Relaxed structures from a DFT study of N on O's site next to Si on Zr's site in ZrO2 (P21/c); on the O site with 4 Zr at 2.15 to 2.27 Å

They can include metastable forms, forms that only their symmetry keeps from distorting, and reference structures, such as a clean host or a free molecule. Many lattices were held, and may come from another functional. Learned potentials proposed many of the starting structures, and made any amorphous part.

A supercell with the defect (1 N, 95 O, 1 Si and 47 Zr atoms, charge -1), relaxed in r2SCAN:
144
Lattice="-4.2917 -10.4497 -5.2508 4.2917 -10.4497 5.2508 -11.1685 5.2249 5.2802" pbc="T T T"
Zr -3.372 -10.22 -3.738
O -4.95 -9.111 -2.759
O -4.494 -11.801 -2.511
O -4.491 -6.558 -2.501
O -2.555 -4.273 -1.865
O -2.615 -14.769 -1.829
O -7.767 -9.564 -1.82
O -2.607 -9.545 -1.839
Zr -6.047 -10.668 -1.523
Zr -6.071 -5.422 -1.513
Zr -3.818 -13.285 -1.103
Zr -8.953 -8.057 -1.085
Zr -3.781 -8.034 -1.112
O -2.117 -17.384 -0.789
O -7.277 -12.157 -0.792
O -2.117 -12.161 -0.772
O -7.249 -6.945 -0.796
O -2.094 -6.907 -0.78
O -12.445 -6.85 -0.695
O -0.239 -3.924 -0.152
O -0.244 -19.625 -0.125
O -5.389 -14.406 -0.117
O -0.23 -14.402 -0.106
O -10.502 -9.195 -0.07
O -5.365 -9.166 -0.147
O -0.229 -9.182 -0.123
O -10.534 -3.992 -0.102
O -5.431 -3.909 -0.091
O -4.924 -11.718 0.103
O -10.059 -6.529 0.142
O -4.916 -6.467 0.122
O -3.05 -13.96 0.807
O -8.173 -8.748 0.805
O -3.029 -8.735 0.785
O -13.332 -3.544 0.802
O -8.233 -3.466 0.844
O -3.05 -3.53 0.792
Zr -1.332 -18.062 1.107
Zr -6.492 -12.838 1.105
Zr -1.329 -12.845 1.11
Zr -11.641 -7.622 1.141
Zr -6.471 -7.622 1.104
Zr -1.331 -7.6 1.092
Zr -11.597 -2.364 1.117
Zr -1.338 -2.397 1.105
Zr -6.571 -2.347 1.11
Zr 0.924 -15.455 1.529
Zr -4.248 -15.438 1.549
Zr 0.938 -10.259 1.524
Zr -4.234 -10.231 1.501
Zr -9.405 -5.026 1.535
Zr -4.269 -4.993 1.534
Zr 0.904 -5.006 1.52
Zr -4.24 0.229 1.517
Zr -9.382 -10.231 1.57
O -2.542 -16.568 1.842
O -2.528 -11.357 1.847
O -7.674 -6.126 1.836
O -2.556 -0.919 1.847
O -7.693 -11.376 1.86
O -12.874 -6.182 1.902
O -2.56 -6.142 1.866
O -7.935 -0.694 1.903
O -5.784 -9.124 2.445
O -5.834 -14.319 2.516
O -0.662 -14.338 2.529
O -10.989 -9.125 2.538
O -0.657 -9.111 2.505
O -10.979 -3.988 2.505
O -5.828 -3.863 2.512
O -0.672 -3.893 2.501
O -5.778 1.348 2.513
O -5.323 -11.782 2.708
O -5.449 -1.334 2.734
O -5.354 -17.012 2.763
O -10.517 -11.798 2.767
O -0.191 -11.798 2.757
O -10.492 -6.595 2.765
O -5.352 -6.576 2.76
O -0.206 -6.563 2.761
O -10.616 -1.544 2.828
O -8.62 -14.75 3.413
O -3.494 -14.773 3.449
O -8.644 -9.552 3.425
O 1.673 -9.553 3.423
O -3.468 -9.542 3.418
O -8.618 -4.327 3.431
O -3.486 -4.328 3.429
O -8.316 1.174 3.447
Zr -1.763 -10.655 3.729
Zr -1.785 -5.465 3.748
Zr -11.972 -0.218 3.677
Zr -6.927 -15.893 3.759
Zr -12.069 -10.668 3.763
Zr -6.893 -10.674 3.774
Zr -12.063 -5.453 3.753
Zr -6.93 -5.464 3.759
Zr -6.854 -0.232 3.822
Zr -4.715 -8.088 4.137
Zr 0.472 -8.057 4.142
Zr -9.826 -13.28 4.182
Zr 0.48 -13.291 4.155
Zr -4.731 -13.227 4.17
Zr -9.809 -8.064 4.184
Zr -9.84 -2.867 4.164
Zr -4.687 -2.848 4.158
Zr -9.847 2.43 4.186
O -8.202 -12.104 4.499
O -2.985 -12.136 4.494
O 2.163 -12.142 4.485
O -8.137 -6.913 4.487
O -2.982 -6.95 4.519
O -8.13 -1.673 4.492
O -6.36 -9.038 4.933
O -1.108 -9.163 5.137
O -6.257 -3.952 5.147
O -5.851 -11.793 5.274
O -10.95 -11.719 5.403
O -0.651 -11.704 5.39
O -10.935 -6.502 5.4
O -5.762 -6.491 5.398
O -0.632 -6.496 5.397
O -10.913 -1.253 5.414
O -5.755 -1.292 5.403
O -10.942 3.957 5.398
O 1.242 -8.738 6.047
O -3.903 -3.539 6.033
O -9.035 1.662 6.041
O -9.029 -8.76 6.063
O -3.978 -8.775 6.11
O -9.048 -3.527 6.086
Zr -7.252 -7.732 6.376
Zr -2.182 -7.602 6.384
Zr -7.359 -2.397 6.39
Zr -5.119 -5.006 6.79
O -8.578 -11.373 7.111
O -8.542 -6.17 7.118
O -3.417 -6.156 7.126
O -8.566 -0.917 7.128
Si -4.653 -9.79 7.229
N -6.271 -9.283 7.672
O -6.685 -3.894 7.774
O -6.222 -6.575 8.032
Zr -7.792 -5.453 8.995
